Relaxed point defects in Y3Pd2Ge3 (Cmcm)

Each is one defect in a periodic cell, named by the atoms that it adds and removes. Nearby atoms may have rearranged, and its site needn't be the most stable one. Unless it was free, the lattice is the bulk crystal's, which may come from another functional.

One interstitial He atom (Ge12HePd8Y12), relaxed in r2SCAN with the lattice free:
33
Lattice="-2.1586 -5.286 -0.0001 -4.3183 10.5723 0.0001 10.7959 -26.4303 -14.3962" pbc="T T T"
Ge 6.404 -25.339 -13.857
Ge 4.266 -20.052 -13.87
Pd 6.405 -18.987 -13.135
Pd 8.583 -24.346 -13.036
Y 6.417 -22.165 -12.921
Y 4.249 -16.858 -12.892
He 6.406 -20.748 -10.875
Y 4.184 -19.726 -10.855
Ge 6.409 -17.587 -10.857
Y 2.163 -14.425 -10.856
Ge 4.255 -12.262 -10.855
Y 4.251 -16.861 -8.819
Y 2.097 -11.595 -8.789
Pd 4.265 -13.777 -8.678
Pd 2.086 -8.427 -8.591
Ge 2.086 -14.764 -7.85
Ge -0.053 -9.479 -7.838
Ge 4.256 -11.776 -6.691
Ge 2.089 -6.472 -6.676
Pd 2.089 -12.715 -5.795
Pd -0.061 -7.437 -5.804
Y 2.102 -9.647 -5.684
Y -0.074 -4.353 -5.706
Ge -0.065 -8.957 -3.662
Ge -2.224 -3.67 -3.653
Y -0.067 -1.468 -3.666
Y 2.092 -6.754 -3.65
Y -0.056 -4.362 -1.633
Y -2.234 0.934 -1.609
Pd -2.219 -2.152 -1.51
Pd -4.389 3.143 -1.52
Ge -0.069 -1.182 -0.642
Ge -2.221 4.084 -0.625
